Relaxed structures: I4/mmm Cs2HgO2(001) on Pm-3m SrTiO3(100)

4 cells of Cs2HgO2(001) on 5 of SrTiO3(100), with [100] along [012]; the film is strained by +0.1% and +0.1% in the plane and +0.0% along its normal. The learned potential PET-MAD placed the film on the substrate, for up to three pairs of terminations. DFT then relaxed up to 6 Å on each side of the interface, with the rest of the substrate held and the rest of the film rigid, and the same atoms of each slab alone.

The interface (24 Cs, 12 Hg, 99 O, 25 Sr and 25 Ti atoms), relaxed in r2SCAN+rVV10:
185
Lattice="3.902 7.804 0 -7.804 3.902 0 0 0 53.76" pbc="T T F"
O -1.954 1.948 6.788
O -5.856 5.85 6.788
O -1.954 5.85 6.788
O 1.948 5.85 6.788
O -1.954 9.752 6.788
Sr -7.8 3.904 6.996
Sr -3.898 3.904 6.996
Sr 0.004 3.904 6.996
Sr -3.898 7.806 6.996
Sr 0.004 7.806 6.996
O -0.001 1.949 8.734
Ti -1.95 1.952 8.688
O -5.854 3.9 8.733
O -1.952 3.9 8.733
O 1.95 3.9 8.733
Ti -5.852 5.854 8.688
O -3.903 5.851 8.734
Ti -1.95 5.854 8.688
O -0.001 5.851 8.734
Ti 1.952 5.854 8.688
O -1.952 7.802 8.733
O 1.95 7.802 8.733
O -3.903 9.753 8.734
Ti -1.95 9.756 8.688
O -0.001 9.753 8.734
O -1.952 1.949 10.699
Sr -7.802 3.903 10.742
Sr -3.9 3.903 10.742
Sr 0.002 3.903 10.742
O -5.854 5.851 10.699
O -1.952 5.851 10.699
O 1.95 5.851 10.699
Sr -3.9 7.805 10.742
Sr 0.002 7.805 10.742
O -1.952 9.753 10.699
O -3.902 1.951 12.634
Ti -1.951 1.951 12.634
O 0 1.951 12.634
O -5.853 3.902 12.634
O -1.951 3.902 12.634
O 1.951 3.902 12.634
Ti -5.853 5.853 12.634
O -3.902 5.853 12.634
Ti -1.951 5.853 12.634
O 0 5.853 12.634
Ti 1.951 5.853 12.634
O -1.951 7.804 12.634
O 1.951 7.804 12.634
O -3.902 9.755 12.634
Ti -1.951 9.755 12.634
Sr 0 0 14.585
O -1.951 1.951 14.585
Sr -3.902 3.902 14.585
Sr 0 3.902 14.585
O -5.853 5.853 14.585
O -1.951 5.853 14.585
O 1.951 5.853 14.585
Sr -3.902 7.804 14.585
Sr 0 7.804 14.585
O -1.951 9.755 14.585
O -3.902 1.951 16.537
Ti -1.951 1.951 16.537
O 0 1.951 16.537
O -5.853 3.902 16.537
O -1.951 3.902 16.537
O 1.951 3.902 16.537
Ti -5.853 5.853 16.537
O -3.902 5.853 16.537
Ti -1.951 5.853 16.537
O 0 5.853 16.537
Ti 1.951 5.853 16.537
O -1.951 7.804 16.537
O 1.951 7.804 16.537
O -3.902 9.755 16.537
Ti -1.951 9.755 16.537
Sr 0 0 18.488
O -1.951 1.951 18.488
Sr -3.902 3.902 18.488
Sr 0 3.902 18.488
O -5.853 5.853 18.488
O -1.951 5.853 18.488
O 1.951 5.853 18.488
Sr -3.902 7.804 18.488
Sr 0 7.804 18.488
O -1.951 9.755 18.488
Ti -1.97 1.937 20.418
O -3.891 1.964 20.443
O 0.008 1.962 20.443
O -5.842 3.912 20.435
O -1.939 3.91 20.441
Ti -5.87 5.835 20.403
Ti -1.968 5.841 20.401
Ti 1.929 5.835 20.401
O -3.894 5.864 20.433
O 0.009 5.865 20.436
O -5.842 7.815 20.434
O -1.939 7.812 20.43
O 1.961 7.817 20.442
Ti -1.975 9.741 20.399
O -3.892 9.767 20.428
O -1.939 1.97 22.435
O -5.845 5.874 22.389
O -1.948 5.865 22.387
O 1.977 5.877 22.385
O -1.94 9.759 22.383
Sr -3.899 3.88 22.484
Sr -0.03 3.865 22.493
Sr -3.924 7.785 22.483
Sr -0.009 7.808 22.482
Sr 3.862 7.809 22.486
Ti -5.882 5.79 24.215
Ti -1.976 5.83 24.211
Ti 1.892 5.801 24.206
Ti -2.015 9.731 24.202
Ti -2.009 1.913 24.3
O -5.812 3.929 24.281
O 1.974 3.95 24.319
O -3.868 5.887 24.325
O 0.033 5.895 24.28
O -1.915 7.848 24.322
O -3.868 9.804 24.324
O -3.87 1.993 24.355
O 0.057 1.981 24.362
O -1.91 3.96 24.361
O 1.979 7.846 24.36
Cs 0.752 3.296 27.307
Cs 3.041 7.046 27.327
Cs -3.249 4.932 27.365
Cs -1.021 8.719 27.369
O -2.07 2.061 27.727
O -5.981 4.086 27.932
O -0.19 5.991 27.932
O -4.039 7.967 27.919
Hg -2.076 2.081 29.699
Hg -5.993 4.075 29.885
Hg -0.162 5.998 29.885
Hg -4.047 7.957 29.866
O -2.094 2.104 31.668
O -4.05 7.952 31.837
O -6.001 4.057 31.851
O -0.142 6.008 31.852
Cs 0.83 3.079 32.198
Cs -3.072 5.03 32.198
Cs 2.781 6.981 32.198
Cs -1.121 8.932 32.198
Cs -2.097 2.104 34.695
Cs -5.999 4.055 34.695
Cs -0.146 6.006 34.695
Cs -4.048 7.957 34.695
O 0.83 3.079 35.108
O -3.072 5.03 35.108
O 2.781 6.981 35.108
O -1.121 8.932 35.108
Hg 0.83 3.079 37.092
Hg -3.072 5.03 37.092
Hg 2.781 6.981 37.092
Hg -1.121 8.932 37.092
O 0.83 3.079 39.077
O -3.072 5.03 39.077
O 2.781 6.981 39.077
O -1.121 8.932 39.077
Cs -2.097 2.104 39.49
Cs -5.999 4.055 39.49
Cs -0.146 6.006 39.49
Cs -4.048 7.957 39.49
Cs 0.83 3.079 41.987
Cs -3.072 5.03 41.987
Cs 2.781 6.981 41.987
Cs -1.121 8.932 41.987
O -2.097 2.104 42.401
O -5.999 4.055 42.401
O -0.146 6.006 42.401
O -4.048 7.957 42.401
Hg -2.094 2.108 44.368
Hg -5.996 4.059 44.368
Hg -0.143 6.01 44.368
Hg -4.045 7.961 44.368
O -2.087 2.112 46.333
O -5.989 4.063 46.333
O -0.136 6.014 46.333
O -4.038 7.965 46.333
Cs 0.834 3.084 46.888
Cs -3.068 5.035 46.888
Cs 2.785 6.986 46.888
Cs -1.117 8.937 46.888

The strained slab of I4/mmm Cs2HgO2(001) alone (24 Cs, 12 Hg and 24 O atoms), relaxed in r2SCAN+rVV10:
60
Lattice="3.902 7.804 0 -7.804 3.902 0 0 0 33.6" pbc="T T F"
Cs 0.825 3.091 7.088
Cs -3.074 5.043 7.082
Cs 2.774 6.993 7.083
Cs -1.127 8.947 7.085
O -2.098 2.122 7.564
O -6 4.07 7.564
O -0.147 6.023 7.564
O -4.049 7.974 7.564
Hg -2.104 2.115 9.53
Hg -6.006 4.066 9.53
Hg -0.153 6.018 9.53
Hg -4.055 7.968 9.53
O -2.11 2.11 11.496
O -6.012 4.062 11.497
O -0.159 6.012 11.497
O -4.061 7.963 11.496
Cs 0.819 3.086 11.92
Cs -3.083 5.037 11.92
Cs 2.769 6.988 11.92
Cs -1.133 8.939 11.92
Cs -2.108 2.11 14.417
Cs -6.01 4.061 14.417
Cs -0.157 6.012 14.417
Cs -4.059 7.963 14.417
O 0.819 3.086 14.831
O -3.083 5.037 14.831
O 2.769 6.988 14.831
O -1.133 8.939 14.831
Hg 0.819 3.086 16.815
Hg -3.083 5.037 16.815
Hg 2.769 6.988 16.815
Hg -1.133 8.939 16.815
O 0.819 3.086 18.799
O -3.083 5.037 18.799
O 2.769 6.988 18.799
O -1.133 8.939 18.799
Cs -2.108 2.11 19.213
Cs -6.01 4.061 19.213
Cs -0.157 6.012 19.213
Cs -4.059 7.963 19.213
Cs 0.819 3.086 21.71
Cs -3.083 5.037 21.71
Cs 2.769 6.988 21.71
Cs -1.133 8.939 21.71
O -2.108 2.11 22.123
O -6.01 4.061 22.123
O -0.157 6.012 22.123
O -4.059 7.963 22.123
Hg -2.105 2.114 24.091
Hg -6.007 4.065 24.091
Hg -0.154 6.016 24.091
Hg -4.056 7.967 24.091
O -2.099 2.118 26.055
O -6.001 4.069 26.055
O -0.148 6.02 26.055
O -4.05 7.971 26.055
Cs 0.822 3.09 26.61
Cs -3.08 5.041 26.61
Cs 2.773 6.992 26.61
Cs -1.129 8.943 26.61

The interface (24 Cs, 12 Hg, 99 O, 25 Sr and 25 Ti atoms), relaxed in r2SCAN+rVV10:
185
Lattice="3.902 7.804 0 -7.804 3.902 0 0 0 53.76" pbc="T T F"
O -3.856 1.979 7.014
O 0.046 1.979 7.014
O -5.815 3.936 7.007
O -1.913 3.936 7.007
O -3.856 5.881 7.014
O 0.046 5.881 7.014
O -5.815 7.838 7.007
O -1.913 7.838 7.007
O 1.989 7.838 7.007
O -3.856 9.783 7.014
Ti -2.012 1.905 7.101
Ti -5.914 5.807 7.101
Ti -2.012 5.807 7.101
Ti 1.89 5.807 7.101
Ti -2.012 9.709 7.101
Sr -3.937 3.886 8.841
Sr -0.035 3.886 8.841
Sr -3.937 7.788 8.841
Sr -0.035 7.788 8.841
Sr 3.867 7.788 8.841
O -1.932 1.957 8.942
O -5.834 5.859 8.942
O -1.932 5.859 8.942
O 1.97 5.859 8.942
O -1.932 9.761 8.942
Ti -1.994 1.948 10.91
O -3.88 1.952 10.892
O 0.022 1.952 10.892
O -5.825 3.902 10.893
O -1.923 3.902 10.893
Ti -5.896 5.85 10.91
Ti -1.994 5.85 10.91
Ti 1.908 5.85 10.91
O -3.88 5.854 10.892
O 0.022 5.854 10.892
O -5.825 7.804 10.893
O -1.923 7.804 10.893
O 1.979 7.804 10.893
O -3.88 9.755 10.892
Ti -1.994 9.752 10.91
Sr 0 0 12.831
O -1.951 1.951 12.831
Sr -3.902 3.902 12.831
Sr 0 3.902 12.831
O -5.853 5.853 12.831
O -1.951 5.853 12.831
O 1.951 5.853 12.831
Sr -3.902 7.804 12.831
Sr 0 7.804 12.831
O -1.951 9.755 12.831
O -3.902 1.951 14.782
Ti -1.951 1.951 14.782
O 0 1.951 14.782
O -5.853 3.902 14.782
O -1.951 3.902 14.782
O 1.951 3.902 14.782
Ti -5.853 5.853 14.782
O -3.902 5.853 14.782
Ti -1.951 5.853 14.782
O 0 5.853 14.782
Ti 1.951 5.853 14.782
O -1.951 7.804 14.782
O 1.951 7.804 14.782
O -3.902 9.755 14.782
Ti -1.951 9.755 14.782
Sr 0 0 16.733
O -1.951 1.951 16.733
Sr -3.902 3.902 16.733
Sr 0 3.902 16.733
O -5.853 5.853 16.733
O -1.951 5.853 16.733
O 1.951 5.853 16.733
Sr -3.902 7.804 16.733
Sr 0 7.804 16.733
O -1.951 9.755 16.733
O -3.902 1.951 18.684
Ti -1.951 1.951 18.684
O 0 1.951 18.684
O -5.853 3.902 18.684
O -1.951 3.902 18.684
O 1.951 3.902 18.684
Ti -5.853 5.853 18.684
O -3.902 5.853 18.684
Ti -1.951 5.853 18.684
O 0 5.853 18.684
Ti 1.951 5.853 18.684
O -1.951 7.804 18.684
O 1.951 7.804 18.684
O -3.902 9.755 18.684
Ti -1.951 9.755 18.684
O -1.962 1.94 20.631
Sr -3.897 3.909 20.579
Sr -0.006 3.898 20.578
O -5.852 5.852 20.61
O -1.941 5.864 20.629
O 1.939 5.863 20.629
Sr -3.909 7.81 20.578
Sr -0.002 7.804 20.595
O -1.939 9.745 20.631
Sr -3.898 11.702 20.578
Ti -1.965 1.924 22.631
O 0 1.933 22.558
O -3.893 1.951 22.613
O -5.836 3.9 22.557
O -1.952 3.901 22.585
O 1.934 3.903 22.557
Ti -5.854 5.855 22.611
O -3.899 5.869 22.554
Ti -1.944 5.886 22.63
O -0.011 5.852 22.602
Ti 1.917 5.869 22.63
O -1.952 7.815 22.606
O 1.95 7.795 22.607
O -3.904 9.758 22.584
Ti -1.926 9.751 22.629
Sr -0.047 3.855 24.265
Sr -3.849 3.954 24.279
Sr -3.955 7.86 24.267
Sr -3.859 11.662 24.274
O -1.896 1.944 24.546
O -5.843 5.848 24.504
O 1.938 5.801 24.544
O -1.999 5.862 24.544
O -1.952 9.803 24.546
Sr -0.023 7.81 24.608
O -0.057 7.825 27.244
Cs -1.067 1.226 27.371
Cs -5.183 2.934 27.366
Cs 1.137 4.925 27.373
Cs -2.983 6.617 27.37
O -2.057 3.917 27.802
O -3.967 9.771 27.808
O -5.931 5.888 27.867
Hg -0.079 7.827 29.243
Hg -2.053 3.917 29.761
Hg -5.944 5.879 29.815
Hg -3.983 9.773 29.766
O -0.101 7.826 31.206
O -2.049 3.919 31.726
O -4 9.774 31.731
O -5.954 5.871 31.782
Cs -1.073 0.994 32.063
Cs -4.975 2.945 32.063
Cs 0.878 4.896 32.063
Cs -3.024 6.847 32.063
Cs -2.048 3.921 34.56
Cs -5.95 5.872 34.56
Cs -0.097 7.823 34.56
Cs -3.999 9.774 34.56
O -1.073 0.994 34.974
O -4.975 2.945 34.974
O 0.878 4.896 34.974
O -3.024 6.847 34.974
Hg -1.073 0.994 36.958
Hg -4.975 2.945 36.958
Hg 0.878 4.896 36.958
Hg -3.024 6.847 36.958
O -1.073 0.994 38.942
O -4.975 2.945 38.942
O 0.878 4.896 38.942
O -3.024 6.847 38.942
Cs -2.048 3.921 39.355
Cs -5.95 5.872 39.355
Cs -0.097 7.823 39.355
Cs -3.999 9.774 39.355
Cs -1.073 0.994 41.852
Cs -4.975 2.945 41.852
Cs 0.878 4.896 41.852
Cs -3.024 6.847 41.852
O -2.048 3.921 42.266
O -5.95 5.872 42.266
O -0.097 7.823 42.266
O -3.999 9.774 42.266
Hg -2.046 3.925 44.233
Hg -5.948 5.876 44.233
Hg -0.095 7.827 44.233
Hg -3.997 9.778 44.233
O -2.039 3.929 46.198
O -5.941 5.88 46.198
O -0.088 7.831 46.198
O -3.99 9.782 46.198
Cs -1.069 0.999 46.753
Cs -4.971 2.95 46.753
Cs 0.882 4.901 46.753
Cs -3.02 6.852 46.753
